Relaxed structures: Cu2SiP2

In Cu2SiP2, every Si atom was replaced by Ge or Sn. Each began in the structure of Cu2SiP2, and the atoms and the lattice relaxed within its symmetry.

Cu2SiP2 (I-42d), unstable to distortion according to a learned potential, relaxed in PBEsol (VASP):
{"group": "I-42d", "cell": {"a": 6.283, "c": 7.779}, "sites": [["Cu", "8d", 0.0602, 0.25, 0.625], ["P", "8d", 0.2003, 0.75, 0.125], ["Si", "4a", 0, 0, 0]]}

Cu2GeP2 (I-42d), unstable to distortion according to a learned potential, relaxed in PBEsol (VASP):
{"group": "I-42d", "cell": {"a": 6.416, "c": 7.81}, "sites": [["Cu", "8d", 0.0646, 0.25, 0.625], ["Ge", "4a", 0, 0, 0], ["P", "8d", 0.2117, 0.75, 0.125]]}

Cu2SnP2 (I-42d), unstable to distortion according to a learned potential, relaxed in PBEsol (VASP):
{"group": "I-42d", "cell": {"a": 6.759, "c": 7.827}, "sites": [["Cu", "8d", 0.0716, 0.25, 0.625], ["P", "8d", 0.2368, 0.75, 0.125], ["Sn", "4a", 0, 0, 0]]}

Cu2GeP2 (I-42d), held on the lattice of Cu2SiP2, relaxed in r2SCAN (VASP):
{"group": "I-42d", "cell": {"a": 6.299, "c": 7.879}, "sites": [["Cu", "8d", 0.0675, 0.25, 0.625], ["Ge", "4a", 0, 0, 0], ["P", "8d", 0.2116, 0.75, 0.125]]}

Cu2GeP2 (I-42d), held on the lattice of Cu2SiP2, relaxed in PBEsol (VASP):
{"group": "I-42d", "cell": {"a": 6.285, "c": 7.774}, "sites": [["Cu", "8d", 0.0676, 0.25, 0.625], ["Ge", "4a", 0, 0, 0], ["P", "8d", 0.2135, 0.75, 0.125]]}
